Relaxed structures: Fm-3m Co(110) on Fm-3m Rb2TeCl6(110)

8 cells of Co(110) on 1 of Rb2TeCl6(110), with [001] along [1-10]; the film is strained by +2.4% and +2.4% in the plane and −2.6% along its normal. The learned potential PET-MAD placed the film on the substrate, for up to three pairs of terminations. DFT then relaxed up to 6 Å on each side of the interface, with the rest of the substrate held and the rest of the film rigid, and the same atoms of each slab alone.

The strained slab of Fm-3m Co(110) alone (Co80), relaxed in r2SCAN+rVV10:
80
Lattice="7.1728 0 0 0 10.1438 0 0 0 24" pbc="T T F"
Co 2.003 0.043 6.679
Co 5.59 0.043 6.679
Co 2.003 2.579 6.679
Co 5.59 2.579 6.679
Co 2.003 5.115 6.679
Co 5.59 5.115 6.679
Co 2.003 7.651 6.679
Co 5.59 7.651 6.679
Co 0.21 1.311 7.69
Co 3.796 1.311 7.69
Co 0.21 3.847 7.69
Co 3.796 3.847 7.69
Co 0.21 6.383 7.69
Co 3.796 6.383 7.69
Co 0.21 8.919 7.69
Co 3.796 8.919 7.69
Co 2.003 0.043 8.953
Co 5.59 0.043 8.953
Co 2.003 2.579 8.953
Co 5.59 2.579 8.953
Co 2.003 5.115 8.953
Co 5.59 5.115 8.953
Co 2.003 7.651 8.953
Co 5.59 7.651 8.953
Co 0.21 1.311 10.15
Co 3.796 1.311 10.15
Co 0.21 3.847 10.15
Co 3.796 3.847 10.15
Co 0.21 6.383 10.15
Co 3.796 6.383 10.15
Co 0.21 8.919 10.15
Co 3.796 8.919 10.15
Co 2.003 0.043 11.378
Co 5.59 0.043 11.378
Co 2.003 2.579 11.378
Co 5.59 2.579 11.378
Co 2.003 5.115 11.378
Co 5.59 5.115 11.378
Co 2.003 7.651 11.378
Co 5.59 7.651 11.378
Co 0.21 1.311 12.603
Co 3.796 1.311 12.603
Co 0.21 3.847 12.603
Co 3.796 3.847 12.603
Co 0.21 6.383 12.603
Co 3.796 6.383 12.603
Co 0.21 8.919 12.603
Co 3.796 8.919 12.603
Co 2.003 0.043 13.808
Co 5.59 0.043 13.808
Co 2.003 2.579 13.808
Co 5.59 2.579 13.808
Co 2.003 5.115 13.808
Co 5.59 5.115 13.808
Co 2.003 7.651 13.808
Co 5.59 7.651 13.808
Co 0.21 1.311 15.014
Co 3.796 1.311 15.014
Co 0.21 3.847 15.014
Co 3.796 3.847 15.014
Co 0.21 6.383 15.014
Co 3.796 6.383 15.014
Co 0.21 8.919 15.014
Co 3.796 8.919 15.014
Co 2.003 0.043 16.219
Co 5.59 0.043 16.219
Co 2.003 2.579 16.219
Co 5.59 2.579 16.219
Co 2.003 5.115 16.219
Co 5.59 5.115 16.219
Co 2.003 7.651 16.219
Co 5.59 7.651 16.219
Co 0.21 1.311 17.425
Co 3.796 1.311 17.425
Co 0.21 3.847 17.425
Co 3.796 3.847 17.425
Co 0.21 6.383 17.425
Co 3.796 6.383 17.425
Co 0.21 8.919 17.425
Co 3.796 8.919 17.425
